Relaxed structures: amorphous SiO2/HfO2 with an oxide layer of 75% Ag and 25% Ac

Each slab has the added oxide between SiO2 below and HfO2 above. Learned potentials melted, quenched and relaxed it. DFT then relaxed only its middle, for up to 12 steps.

A slab (Ac2Ag6Hf24O102Si24), relaxed in r2SCAN:
158
Lattice="10.5 0 0 0 10.5 0 0 0 29" pbc="T T F"
O 4.267 8.167 5.323
O 5.078 5.465 5.376
O 4.216 2.88 5.451
O 3.462 0.288 5.566
O 1.594 2.156 5.845
O 9.48 2.924 5.763
O 6.843 3.628 5.815
Si 5.203 6.975 6.002
O 1.657 8.867 5.962
Si 3.172 1.799 6.122
Si 5.261 3.991 6.076
O 6.788 7.422 6.104
Si 3.259 9.254 6.073
O 10.28 0.239 6.198
O 8.656 5.58 6.285
O 9.494 8.159 6.334
Si 0.085 1.847 6.394
Si 8.335 3.964 6.39
Si 0.212 9.227 6.685
Si 8.275 7.118 6.766
O 4.516 6.729 7.442
O 3.715 9.208 7.644
O 3.427 1.845 7.733
O 4.916 3.97 7.689
O 0.013 2.103 7.996
O 8.313 3.641 7.97
O 0.502 9.185 8.304
O 8.092 7.309 8.386
Si 3.869 7.798 8.441
Si 4.4 2.756 8.662
Ag 1.768 0.621 8.851
Si 9.313 2.744 8.864
O 2.362 7.375 8.869
O 5.733 1.923 9.057
O 8.321 1.639 9.506
Si 1.191 8.046 9.822
O 4.576 8.088 9.84
Si 8.588 7.56 9.89
O 10.059 3.649 9.956
O 3.747 3.107 10.107
O 10.214 7.329 10.058
Si 6.861 1.824 10.262
O 8.284 9.088 10.33
O 1.408 9.565 10.541
O 7.492 6.666 10.722
Ag 10.067 0.36 10.866
O 6.854 3.245 11.104
O 6.761 0.474 11.159
O 2.178 7.359 11.2
O 2.515 1.234 11.339
Si 3.739 7.874 11.263
Si 3.607 2.433 11.627
Si 10.006 3.591 11.585
Si 7.589 9.665 11.709
O 4.753 6.816 11.931
Si 6.386 6.891 11.921
O 3.663 9.368 11.915
Si 2.244 10.184 11.863
O 9.603 2.14 12.086
O 8.884 4.633 12.113
O 0.881 4.114 12.188
O 6.647 8.454 12.339
O 4.83 1.724 12.389
Si 7.38 4.15 12.402
O 3.23 3.615 12.684
O 6.638 5.549 12.806
O 8.69 9.982 12.788
O 1.406 10.09 13.183
Si 1.787 3.629 13.448
Ag 1.713 7.214 13.603
O 7.228 3.249 13.732
O 1.475 2.218 14.107
Hf 5.765 1.984 14.16
Ac 9.364 1.232 14.379
O 1.558 4.803 14.584
O 7.002 0.689 14.725
Ag 7.147 9.021 14.891
O 3.002 8.316 15.017
Ac 2.261 0.257 15.38
Ag 7.786 6.395 15.546
O 5.605 7.449 15.519
O 4.673 2.519 15.658
Si 0.398 4.751 15.749
O 10.032 6.13 15.725
O 10.049 3.361 15.787
O 10.477 10.099 15.813
Si 4.303 8.332 15.922
O 4.77 9.93 15.992
Ag 5.376 5.81 16.931
O 0.974 4.782 17.299
O 3.389 1.156 17.645
O 8.808 1.211 17.561
O 0.818 1.308 17.591
Hf 4.634 2.943 17.637
O 3.551 4.59 17.556
O 1.006 8.18 17.58
O 8.903 8.178 17.604
O 3.877 8.273 17.563
O 8.974 4.787 17.819
Hf 10.272 9.892 17.773
Hf 10.038 2.938 17.896
Hf 10.234 6.558 17.867
O 6.302 3.935 18.037
Hf 4.818 10.208 18.039
O 5.849 1.443 18.449
O 6.573 9.654 18.785
O 6.529 6.551 18.954
Hf 2.393 4.779 19.148
Hf 2.414 8.102 19.129
Hf 7.659 1.025 19.16
Hf 2.102 1.321 19.217
Hf 7.574 4.849 19.194
Hf 7.691 8.084 19.224
O 1 3.108 19.337
O 1.136 6.404 19.314
O 1.226 9.96 19.281
O 3.612 2.929 19.605
O 8.665 2.87 19.585
O 8.966 9.953 19.631
O 3.585 6.438 19.701
O 9.025 6.494 19.675
O 3.721 9.873 19.67
O 2.489 1.185 21.304
O 7.739 1.182 21.305
O 2.489 4.683 21.306
O 7.736 4.684 21.306
O 2.489 8.184 21.303
O 7.739 8.18 21.303
O 5.016 1.184 21.505
O 10.269 1.181 21.504
O 5.016 4.687 21.504
O 10.266 4.678 21.505
O 5.017 8.184 21.502
O 10.267 8.181 21.502
Hf 3.906 2.935 21.789
Hf 9.156 2.929 21.79
Hf 3.905 6.436 21.789
Hf 9.156 6.431 21.788
Hf 3.906 9.933 21.789
Hf 9.157 9.932 21.789
Hf 1.245 1.179 22.892
Hf 6.492 1.182 22.891
Hf 1.242 4.678 22.891
Hf 6.491 4.684 22.892
Hf 1.242 8.18 22.89
Hf 6.494 8.182 22.89
O 0.099 2.929 23.316
O 2.54 2.931 23.262
O 5.346 2.936 23.317
O 7.787 2.932 23.261
O 0.099 6.43 23.314
O 2.54 6.434 23.262
O 5.349 6.436 23.316
O 7.79 6.435 23.263
O 0.099 9.93 23.316
O 2.54 9.931 23.262
O 5.348 9.932 23.316
O 7.789 9.935 23.26

A slab (Ac2Ag6Hf24O102Si24), relaxed in r2SCAN:
158
Lattice="10.5 0 0 0 10.5 0 0 0 29" pbc="T T F"
O 6.141 0.869 5.266
O 5.346 5.989 5.444
O 4.824 8.987 5.387
O 6.362 3.542 5.492
O 8.602 1.873 5.553
O 3.577 0.885 5.886
Si 7.016 2.098 5.893
Si 4.957 0.007 5.994
O 0.947 1.643 6.027
O 10.083 3.88 6.016
O 1.465 5.712 6.12
O 9.335 6.486 6.077
Si 5.143 7.518 6.054
Si 9.977 2.309 6.361
Si 5.979 4.816 6.422
O 6.708 7.78 6.534
Si 10.425 5.354 6.572
Si 2.174 0.802 6.707
O 1.809 9.721 6.678
O 3.753 7.246 6.917
Si 7.979 6.825 6.952
O 7.331 5.355 7.141
Si 2.366 6.455 7.271
O 6.782 2.084 7.505
O 5.356 10.391 7.591
O 5.014 4.557 7.703
O 1.222 7.476 7.816
O 9.706 1.882 7.908
Si 1.21 9.049 8.026
O 10.347 5.186 8.187
O 2.41 1.189 8.303
O 8.545 7.534 8.272
O 10.334 9.829 8.301
Si 6.513 0.741 8.362
O 2.702 5.34 8.398
O 7.905 10.429 8.381
Si 9.359 0.531 8.742
Si 4.13 4.897 9.019
Ag 6.64 8.338 9.07
O 2.191 9.29 9.29
Si 2.377 0.33 9.714
Si 10.266 5.2 9.754
O 6.147 1.194 9.858
O 3.899 3.581 9.96
O 4.827 5.987 10.087
O 8.694 5.244 10.197
O 9.275 0.912 10.294
O 0.435 3.817 10.312
O 3.787 0.367 10.469
O 0.47 6.378 10.64
O 1.265 0.729 10.801
Si 5.167 0.851 11.067
O 7.252 7.599 11.063
Si 8.021 6.222 11.266
Si 10.306 0.811 11.555
Si 3.765 3.406 11.568
Si 5.264 5.897 11.684
O 6.79 5.234 11.835
Si 0.742 3.501 11.87
O 4.798 2.192 11.997
O 2.298 3.062 12.053
O 5.81 10.471 12.223
O 10.332 2.256 12.343
O 4.308 4.722 12.316
Si 0.25 6.391 12.283
O 9.087 6.587 12.47
O 9.789 10.178 12.521
O 0.466 4.819 12.763
O 5.197 7.09 12.783
O 1.031 7.502 13.042
Ac 7.815 9.04 13.039
Ag 3.089 7.422 13.084
Ag 7.274 3.6 13.174
Hf 5.347 1.137 14.029
O 7.098 1.87 14.333
Ag 5.753 6.03 14.604
O 5.585 9.805 14.816
O 4 2.173 14.868
O 8.062 8.191 15.283
O 2.33 5.982 15.497
O 0.153 7.711 15.779
O 2.87 8.465 15.796
Si 1.729 7.324 16.12
Hf 4.798 8.551 16.087
Ag 7.565 3.064 16.171
Ac 3.412 4.003 16.37
O 6.029 4.984 16.373
Si 9.232 8.279 16.357
O 9.36 9.692 17.154
Ag 6.933 0.715 17.637
O 5.539 7.358 17.571
O 4.772 9.768 17.57
O 1.291 4.433 17.68
O 8.779 7.287 17.674
O 8.993 1.928 17.779
O 4.837 2.003 17.753
O 8.758 4.73 17.811
O 1.536 7.165 17.769
O 1.77 1.883 17.851
Hf 7.006 5.883 17.929
O 1.741 9.881 17.959
Hf 0.047 0.597 18.204
Hf 3.373 0.606 18.318
Hf 10.465 5.719 18.314
O 3.567 4.184 18.958
O 6.675 4.372 19.141
Hf 8.654 3.158 19.337
O 6.971 9.54 19.308
Hf 5.172 3.062 19.432
Hf 1.704 3.309 19.358
Hf 1.821 8.413 19.418
Hf 5.19 8.449 19.379
Hf 8.658 8.56 19.448
O 10.315 9.697 19.633
O 3.544 9.692 19.748
O 10.488 1.873 19.834
O 10.415 4.397 19.794
O 7.008 7.023 19.771
O 10.483 7.126 19.842
O 3.483 7.214 19.832
O 3.396 1.839 19.932
O 7.008 1.976 19.893
O 1.712 3.022 21.516
O 5.206 3.025 21.514
O 8.714 3.022 21.513
O 1.711 8.271 21.511
O 5.206 8.274 21.511
O 8.714 8.272 21.509
O 1.715 0.495 21.706
O 5.214 0.499 21.705
O 8.715 0.497 21.707
O 1.717 5.744 21.707
O 5.214 5.748 21.706
O 8.716 5.746 21.701
Hf 3.464 1.616 21.999
Hf 6.965 1.614 21.997
Hf 10.466 1.613 21.999
Hf 3.464 6.865 21.997
Hf 6.966 6.863 21.992
Hf 10.467 6.863 21.994
Hf 1.715 4.278 23.1
Hf 5.214 4.281 23.098
Hf 8.716 4.28 23.094
Hf 1.714 9.527 23.096
Hf 5.213 9.53 23.095
Hf 8.715 9.526 23.094
O 3.466 0.18 23.525
O 6.964 0.178 23.524
O 10.465 0.176 23.526
O 3.463 2.989 23.471
O 6.964 2.989 23.465
O 10.465 2.986 23.469
O 3.467 5.431 23.527
O 6.968 5.429 23.521
O 10.464 5.429 23.523
O 3.462 8.238 23.467
O 6.964 8.238 23.46
O 10.464 8.235 23.463

A slab (Ac2Ag6Hf24O102Si24), relaxed in r2SCAN:
158
Lattice="10.5 0 0 0 10.5 0 0 0 29" pbc="T T F"
O 1.266 4.502 5.27
O 9.204 5.132 5.447
O 0.423 7.21 5.378
O 2.024 1.841 5.595
O 6.231 4.824 5.635
O 7.524 7.031 5.704
O 1.295 9.807 5.663
Si 0.225 5.643 5.834
O 9.134 9.117 5.818
O 6.347 9.361 5.785
O 3.734 3.728 5.979
Si 7.704 5.474 6.041
Si 2.143 3.384 6.099
Si 0.193 8.676 6.103
O 3.873 10.435 6.187
Si 2.305 0.413 6.329
Si 7.675 8.526 6.265
Si 4.957 4.532 6.663
Si 5.14 9.681 6.86
O 4.251 5.845 7.302
O 0.579 5.734 7.428
O 1.551 3.405 7.641
O 7.866 5.01 7.59
O 4.654 8.32 7.599
O 0.396 8.59 7.695
O 2.048 0.667 7.912
O 5.615 3.677 7.88
O 7.579 8.41 7.89
O 5.914 10.472 8.062
O 7.849 2.363 8.329
Si 7.139 3.821 8.409
Si 4.088 7.032 8.389
Si 1.022 4.642 8.553
O 2.556 7.418 8.739
Si 7.001 9.549 8.885
O 10.337 1.399 8.989
Si 1.189 8.236 9.043
O 8.323 10.399 9.188
Si 1.288 0.751 9.303
Si 8.753 1.429 9.307
O 10.165 4.856 9.515
O 5.026 6.762 9.711
O 1.341 9.68 9.841
O 1.989 4.338 9.854
O 7.131 4.197 9.954
O 0.219 7.4 10.015
O 6.245 9.297 10.26
O 2.036 1.686 10.361
Si 10.121 6.025 10.69
O 8.517 1.864 10.828
Si 1.761 3.153 11.042
O 8.514 6.207 11.011
Si 7.527 4.943 11.302
Si 5.171 6.723 11.365
O 0.23 2.96 11.721
Si 6.04 9.495 11.847
O 6.107 5.472 11.881
O 3.723 6.793 11.941
Si 9.192 2.601 12.085
O 0.414 5.835 12.053
Ag 1.107 8.923 12.112
O 2.757 3.545 12.179
O 6.05 7.892 12.221
O 4.62 10.184 12.207
O 8.293 3.949 12.34
O 7.28 10.233 12.545
Ac 2.406 5.528 13.303
O 8.983 1.614 13.376
O 9.638 9.58 13.536
Si 8.378 0.103 13.701
O 2.634 9.075 13.703
Si 3.841 10.16 13.665
O 3.157 1.105 14.028
Ag 7.341 7.288 14.002
Ag 10.261 7.846 14.497
O 5.014 9.737 14.706
O 2.7 3.634 15.025
Ag 0.663 10.47 14.985
O 7.706 10.423 15.16
Si 2.949 2.061 15.343
O 0.965 6.422 15.372
Ag 2.836 8.229 15.761
O 1.481 1.661 16.117
Hf 6.29 9.255 16.13
O 7.507 7.586 16.191
O 4.247 1.788 16.265
Ac 0.986 4.385 16.545
O 4.778 7.927 16.723
Ag 0.72 7.511 17.309
O 6.281 10.402 17.828
O 9.723 2.777 17.873
O 9.561 5.419 17.861
O 6.166 5.337 17.972
O 2.882 5.631 18.005
Hf 7.913 6.594 17.991
O 2.735 0.333 18.139
O 9.803 0.282 18.097
O 2.645 2.943 18.056
Hf 4.365 1.736 18.239
O 6.331 2.519 18.16
Hf 1.005 1.561 18.315
Hf 4.612 6.697 18.304
Hf 8.104 1.597 18.456
O 8.974 8.065 18.737
O 6.46 7.703 18.931
O 1.109 8.481 19.191
O 4.194 8.342 19.479
Hf 6.261 4.097 19.605
Hf 9.755 4.306 19.601
Hf 2.687 4.359 19.614
Hf 6.061 9.474 19.636
Hf 9.876 9.483 19.609
O 0.916 3.053 19.722
Hf 2.678 9.573 19.66
O 4.448 3.126 19.756
O 8.096 2.955 19.9
O 7.916 0.138 19.992
O 4.542 0.365 20.027
O 7.961 5.527 20
O 0.994 0.403 20.111
O 0.942 5.508 20.11
O 4.523 5.593 20.108
O 2.728 4.415 21.733
O 6.231 4.407 21.736
O 9.727 4.41 21.733
O 2.723 9.661 21.732
O 6.229 9.658 21.738
O 9.719 9.661 21.736
O 2.728 1.686 21.934
O 6.228 1.682 21.941
O 9.726 1.686 21.937
O 2.726 6.938 21.918
O 6.225 6.932 21.926
O 9.723 6.935 21.922
Hf 0.975 0.571 22.222
Hf 4.476 0.571 22.228
Hf 7.977 0.569 22.229
Hf 0.974 5.821 22.211
Hf 4.473 5.819 22.216
Hf 7.975 5.816 22.216
Hf 2.728 3.157 23.319
Hf 6.229 3.154 23.323
Hf 9.729 3.157 23.321
Hf 2.724 8.402 23.312
Hf 6.226 8.399 23.316
Hf 9.724 8.4 23.315
O 0.979 2.005 23.75
O 0.977 4.446 23.684
O 4.475 4.445 23.688
O 7.98 4.444 23.691
O 4.472 7.25 23.742
O 7.974 7.248 23.743
O 0.976 7.25 23.738
O 0.971 9.691 23.687
O 4.471 9.69 23.69
O 7.973 9.688 23.696
O 4.477 2.005 23.755
O 7.979 2.003 23.757

A slab (Ac2Ag6Hf24O102Si24), relaxed in r2SCAN:
158
Lattice="10.5 0 0 0 10.5 0 0 0 29" pbc="T T F"
O 4.432 2.27 5.33
O 1.666 3.479 5.447
O 6.175 0.134 5.615
O 7.003 2.709 5.748
O 9.395 3.806 5.674
O 8.606 9.774 5.999
Si 5.783 1.675 6.057
Si 3.135 2.977 6.063
O 7.207 5.324 6.29
O 6.801 7.912 6.272
O 0.163 8.031 6.322
Si 0.353 3.848 6.398
Si 7.929 3.869 6.4
Si 7.053 9.508 6.441
O 0.58 0.2 6.555
O 3.737 4.37 6.628
Si 10.016 9.482 6.738
O 2.503 6.864 6.775
O 0.433 5.36 7.015
O 2.725 1.775 7.068
Si 6.63 6.561 7.177
Si 0.928 6.899 7.228
Si 3.577 5.791 7.374
O 0.365 2.667 7.545
O 5.041 6.431 7.465
Si 1.262 1.297 7.558
O 5.627 1.62 7.691
O 8.175 3.65 7.987
O 6.676 9.743 8.014
O 9.646 9.429 8.306
O 7.392 6.573 8.621
Si 6.426 0.661 8.749
O 2.892 5.455 8.805
O 0.65 7.372 8.783
O 1.536 0.612 8.987
O 7.923 1.244 9.012
Si 7.97 2.857 9.348
Si 10.188 8.459 9.472
O 6.524 3.389 9.903
O 5.747 0.389 10.19
Si 7.712 6.883 10.186
O 8.928 7.951 10.295
O 9.155 2.989 10.395
Si 3.148 5.308 10.387
Si 1.212 0.248 10.5
O 3.981 3.925 10.565
O 0.651 9.219 10.55
O 3.977 6.593 10.908
O 8.256 5.599 10.963
O 6.418 7.449 10.957
Si 5.485 3.645 11.126
O 0.105 1.192 11.173
O 1.793 5.305 11.252
O 2.364 0.458 11.607
Si 6.239 0.85 11.695
O 7.849 0.995 11.748
Si 8.976 2.192 11.837
Si 5.315 6.606 11.821
O 5.843 5.042 11.896
O 5.469 2.27 11.965
O 10.116 4.75 12.446
Si 8.52 4.944 12.428
O 7.932 3.432 12.488
Si 1.142 5.058 12.711
Ag 3.724 9.481 12.705
Ag 0.505 8.248 12.86
O 5.767 10.393 12.894
Hf 1.225 1.466 13.024
O 9.892 2.136 13.179
O 1.818 3.607 13.24
O 5.082 7.156 13.277
O 4.415 3.88 13.846
O 8.043 5.708 13.764
O 1.19 6.245 13.795
O 0.897 10.303 13.96
Si 3.049 3.339 14.381
Ag 6.558 9.053 14.411
Ag 6.024 1.476 14.562
O 2.835 1.729 14.581
Ag 3.038 7.438 14.568
Ag 8.374 2.86 14.813
Ac 5.847 5.417 15.136
O 9.996 8.606 15.174
O 4.138 9.051 15.322
Si 0.088 10.046 15.384
O 9.607 0.766 15.736
O 2.592 4.05 15.731
Ac 9.484 6.423 15.773
O 7.028 7.566 15.83
O 6.461 3.081 16.01
Hf 3.263 10.42 16.232
O 10.076 3.587 16.427
O 1.256 10.174 16.528
Hf 1.496 3.888 17.316
O 4.643 1.083 17.379
Hf 9.509 1.918 17.407
O 7.787 5.748 17.425
O 4.922 6.27 17.361
O 7.68 0.798 17.524
O 0.878 5.816 17.461
Hf 6.315 2.298 17.843
Hf 6.609 7.517 17.765
O 0.973 1.97 17.941
O 3.068 9.603 18.07
O 8.341 8.446 18.283
O 8.261 3.112 18.48
O 3.068 4.001 18.46
O 0.657 8.633 18.832
O 5.89 9.121 18.796
Hf 1.194 0.029 18.895
O 5.912 3.92 18.947
Hf 4.378 5.31 19.046
Hf 7.842 10.099 19.125
Hf 7.845 4.914 19.21
Hf 0.882 6.79 19.171
Hf 4.472 10.479 19.183
O 9.681 0.642 19.283
O 6.322 6.348 19.637
O 6.199 1.088 19.655
O 9.572 6.077 19.689
O 2.795 6.509 19.695
O 2.744 0.953 19.753
O 0.946 5.04 21.307
O 4.445 5.043 21.305
O 7.955 5.041 21.307
O 0.947 10.29 21.306
O 4.449 10.294 21.306
O 7.955 10.29 21.307
O 0.947 2.318 21.502
O 4.443 2.321 21.499
O 7.944 2.318 21.504
O 0.943 7.568 21.506
O 4.443 7.57 21.502
O 7.941 7.567 21.505
Hf 2.695 1.207 21.79
Hf 6.193 1.208 21.791
Hf 9.695 1.205 21.79
Hf 2.692 6.457 21.791
Hf 6.191 6.457 21.793
Hf 9.692 6.455 21.793
Hf 0.946 3.792 22.891
Hf 4.444 3.792 22.89
Hf 7.947 3.792 22.891
Hf 0.944 9.043 22.892
Hf 4.444 9.043 22.891
Hf 7.944 9.041 22.892
O 2.696 2.646 23.316
O 6.192 2.647 23.315
O 9.696 2.646 23.314
O 2.694 5.088 23.264
O 6.195 5.086 23.262
O 9.697 5.086 23.266
O 2.695 7.897 23.317
O 6.19 7.896 23.319
O 9.691 7.895 23.316
O 2.694 10.337 23.262
O 6.196 10.337 23.261
O 9.696 10.335 23.264

A slab (Ac2Ag6Hf24O102Si24), relaxed in r2SCAN:
158
Lattice="10.5 0 0 0 10.5 0 0 0 29" pbc="T T F"
O 7.487 4.775 5.276
O 4.785 4.361 5.386
O 6.222 2.207 5.548
O 2.153 3.563 5.745
O 9.976 4.324 5.71
O 9.567 6.902 5.742
Si 6.265 3.812 5.835
O 0.274 1.742 6.035
Si 8.825 5.439 6.039
O 1.538 8.068 5.962
O 9.984 9.557 6.13
O 6.051 10.086 6.109
O 8.296 1.01 6.202
Si 0.625 3.317 6.28
Si 3.409 4.463 6.269
O 2.889 5.972 6.29
O 4.306 8.141 6.365
Si 6.728 1.001 6.532
Si 10.488 8.053 6.479
Si 9.77 0.587 6.623
Si 2.859 7.511 6.73
Si 5.507 8.925 7.112
O 6.395 3.799 7.455
O 8.242 5.737 7.526
O 6.797 7.999 7.55
O 0.604 3.731 7.834
O 3.838 4.085 7.803
O 0.049 7.833 8.131
O 9.853 0.628 8.23
O 6.477 1.127 8.16
Si 7.15 6.618 8.343
O 2.609 7.785 8.314
O 4.895 9.647 8.43
Si 5.287 4.387 8.464
O 5.663 5.964 8.531
Si 1.256 8.232 9.146
Si 5.813 0.183 9.288
Si 0.781 3.5 9.411
Si 0.226 0.644 9.58
O 1.193 1.94 9.618
O 1.142 9.802 9.562
O 7.678 6.791 9.838
O 5.365 3.771 9.952
O 1.912 4.444 10.096
O 4.949 1.167 10.221
O 9.872 3.859 10.155
O 6.915 9.864 10.157
Ag 4.654 7.068 10.412
O 1.249 7.394 10.513
O 9.67 0.819 10.785
O 7.277 2.2 10.843
Si 5.681 2.473 10.888
Si 7.535 6.649 11.476
O 3.337 8.575 11.641
Si 8.524 1.552 11.68
Si 9.607 4.25 11.73
Si 2.018 4.58 11.726
Si 7.132 9.549 11.753
O 8.587 5.478 11.897
Si 2.071 7.538 11.92
O 6.077 6.329 12.035
O 7.952 8.174 11.958
O 2.752 6.007 12.112
O 2.668 3.199 12.227
O 0.528 4.719 12.341
O 5.118 2.596 12.392
O 9.145 2.848 12.446
O 5.664 9.549 12.4
O 7.935 0.266 12.498
O 3.469 0.534 12.7
Si 4.085 9.522 12.808
Si 3.655 2.139 13.009
O 1.206 8.092 13.102
O 4.025 8.724 14.185
Ag 0.549 9.809 14.336
Ac 5.149 6.447 14.53
O 3.414 2.378 14.556
O 7.439 1.956 14.808
Ag 0.578 7.045 14.796
O 0.185 3.495 15.094
O 7.147 7.651 15.236
O 7.49 4.741 15.308
O 9.97 0.642 15.506
O 3.025 5.126 15.557
Hf 8.775 3.128 15.684
Ac 7.431 10.206 15.701
Ag 5.728 2.726 15.781
Hf 1.98 3.261 15.765
Ag 3.143 9.634 16.086
O 9.913 6.587 16.403
Hf 7.944 6.311 16.464
O 5.156 6.411 16.988
O 5.289 10.09 16.977
O 1.737 1.768 17.093
O 8.712 1.936 17.334
O 4.494 3.578 17.272
O 1.387 9.525 17.366
Hf 10.462 0.482 17.477
O 9.005 4.46 17.455
Hf 3.552 5.394 17.51
O 8.899 9.589 17.457
O 1.664 4.212 17.6
Hf 0.218 5.681 18.052
O 2.122 6.745 18.096
O 7.721 6.971 18.315
O 6.383 1.554 18.816
Hf 5.138 10.471 18.849
Hf 1.95 2.68 19.033
Hf 8.794 3.118 19.014
Hf 1.626 8.496 19.047
O 0.077 1.858 19.081
Hf 5.248 3.105 19.096
Ag 5.472 7.255 19.13
Hf 8.674 8.505 19.106
O 3.697 1.631 19.185
O 10.367 7.233 19.181
O 6.995 4.119 19.514
O 3.456 4.343 19.504
O 3.433 9.402 19.523
O 10.381 4.367 19.585
O 6.86 9.486 19.562
O 10.468 9.691 19.558
O 1.694 3.056 21.204
O 5.197 3.052 21.202
O 8.692 3.054 21.201
O 1.699 8.306 21.208
O 5.192 8.304 21.202
O 8.693 8.303 21.204
O 1.694 0.333 21.4
O 5.192 0.332 21.401
O 8.694 0.33 21.398
O 1.695 5.584 21.398
O 5.195 5.581 21.396
O 8.695 5.582 21.399
Hf 3.444 4.469 21.684
Hf 6.943 4.469 21.685
Hf 10.444 4.471 21.686
Hf 3.443 9.718 21.69
Hf 6.942 9.719 21.686
Hf 10.444 9.72 21.689
Hf 1.694 1.806 22.788
Hf 5.194 1.806 22.789
Hf 8.693 1.807 22.786
Hf 1.696 7.055 22.79
Hf 5.195 7.056 22.786
Hf 8.695 7.056 22.789
O 3.442 0.659 23.215
O 6.944 0.661 23.211
O 10.443 0.661 23.213
O 3.445 3.101 23.16
O 6.944 3.103 23.163
O 10.441 3.103 23.16
O 3.446 5.908 23.211
O 6.945 5.91 23.21
O 10.445 5.91 23.213
O 3.447 8.351 23.166
O 6.941 8.352 23.161
O 10.443 8.351 23.164

A slab (Ac2Ag6Hf24O102Si24), relaxed in r2SCAN:
158
Lattice="10.5 0 0 0 10.5 0 0 0 29" pbc="T T F"
O 8.751 1.072 5.281
O 0.899 1.515 5.397
O 9.747 3.645 5.488
O 7.981 8.925 5.558
O 6.188 0.344 5.758
O 3.649 1.097 5.812
O 9.071 6.394 5.764
Si 9.928 2.061 5.868
Si 7.746 10.481 5.998
O 7.373 4.471 6.137
Si 8.949 4.845 6.27
Si 2.13 1.106 6.396
Si 8.864 7.868 6.439
O 10.311 8.581 6.519
Si 5.07 1.144 6.611
O 5.533 2.681 6.777
O 1.906 10.106 6.972
Si 6.373 3.944 7.287
O 9.815 1.931 7.497
O 2.064 2.247 7.529
O 8.029 0.079 7.603
O 5.334 5.141 7.628
Si 0.784 9.171 7.656
O 9.45 4.824 7.827
O 8.181 7.773 7.924
O 4.922 0.519 8.111
Ag 1.095 5.376 8.075
O 1.421 7.861 8.341
Si 9.256 0.728 8.436
O 7.304 3.575 8.581
O 10.433 10.126 8.668
O 3.167 4.187 8.778
Si 4.35 5.271 8.897
Si 2.384 2.801 8.992
O 3.718 6.763 8.976
Si 8.44 4.608 9.175
Si 7.548 7.611 9.467
Si 2.378 7.405 9.613
O 6.037 7.863 9.639
Si 4.688 0.925 9.665
O 1.008 3.095 9.718
O 7.887 5.973 9.695
O 8.719 1.222 9.844
O 3.273 1.739 9.797
O 5.102 4.837 10.233
O 5.791 1.868 10.379
O 9.265 3.993 10.423
O 1.632 6.246 10.493
O 8.561 8.419 10.478
O 2.583 8.632 10.605
O 4.638 10.136 10.584
Si 0.125 3.367 11.037
Si 8.894 1.159 11.443
Si 3.738 9.259 11.549
O 10.268 1.99 11.786
Si 4.947 4.954 11.823
Si 6.102 2.126 11.958
O 0.931 4.295 12.05
Si 1.816 5.653 12.035
O 7.716 2.066 12.111
O 9.08 10.223 12.094
O 3.401 5.28 12.22
Si 8.728 8.511 12.15
O 9.506 7.006 12.295
O 5.509 3.563 12.42
O 6.015 6.033 12.352
O 4.533 8.163 12.4
O 7.163 8.441 12.681
O 2.992 10.174 12.685
Ag 8.208 5.056 12.788
O 5.478 1.09 13.002
Si 5.905 7.526 13.007
O 1.292 6.593 13.222
O 9.492 8.655 13.841
Si 10.186 7.039 13.893
Ag 10.15 0.7 14.079
Ag 2.015 8.805 14.095
Hf 4.037 0.555 14.192
O 9.353 5.807 14.616
O 5.732 7.265 14.57
O 2.897 1.936 14.792
O 0.543 7.56 15.326
O 10.286 2.29 15.428
O 4.915 10.102 15.659
O 1.313 4.433 15.926
O 3.234 7.728 15.877
Hf 5.224 8.216 16.221
Hf 1.621 2.442 16.274
Hf 1.845 6.236 16.422
Ac 9.366 9.188 16.382
Ac 9.259 4.298 16.715
Ag 2.459 9.482 16.778
O 7.217 8.268 16.854
O 1.167 0.552 17.084
Ag 5.521 2.65 17.191
O 3.378 2.394 17.589
O 3.275 5.643 17.579
O 0.331 6.41 17.771
O 8.929 0.553 17.909
O 0.415 2.841 18.098
O 7.443 5.79 18.059
O 4.953 7.647 18.137
O 7.359 2.936 18.324
O 0.28 9.203 18.743
Hf 6.923 7.759 18.848
Hf 0.212 0.741 18.863
O 6.931 9.69 19.146
Hf 7.454 1.045 19.372
O 5.066 4.264 19.379
Hf 3.899 6.008 19.369
Hf 3.752 2.694 19.491
Hf 0.285 7.424 19.468
O 9.273 4.476 19.589
Hf 7.19 4.661 19.584
O 2.411 4.315 19.759
Hf 0.535 3.657 19.931
O 5.536 1.678 20.012
O 1.846 1.761 20.018
O 2.177 7.009 20.049
O 8.882 7.265 19.978
O 9.29 1.688 20.117
O 5.833 6.561 20.123
O 0.359 0.227 21.687
O 3.861 0.222 21.685
O 7.365 0.221 21.686
O 0.367 5.478 21.692
O 3.859 5.47 21.69
O 7.36 5.471 21.687
O 3.862 2.748 21.882
O 7.364 2.748 21.881
O 0.362 2.755 21.878
O 0.364 8.003 21.881
O 3.862 7.997 21.884
O 7.364 7.997 21.882
Hf 2.11 1.637 22.168
Hf 5.612 1.635 22.169
Hf 9.114 1.635 22.171
Hf 2.112 6.885 22.176
Hf 5.612 6.884 22.173
Hf 9.114 6.886 22.172
Hf 0.363 4.221 23.273
Hf 3.861 4.219 23.273
Hf 7.363 4.219 23.271
Hf 0.363 9.473 23.271
Hf 3.863 9.471 23.27
Hf 7.364 9.47 23.27
O 2.111 0.265 23.64
O 5.612 0.263 23.642
O 9.111 0.264 23.646
O 5.611 5.512 23.645
O 9.11 5.513 23.643
O 2.11 3.071 23.697
O 5.613 3.071 23.695
O 9.114 3.072 23.699
O 2.112 5.514 23.652
O 2.112 8.325 23.7
O 5.613 8.322 23.696
O 9.114 8.322 23.698
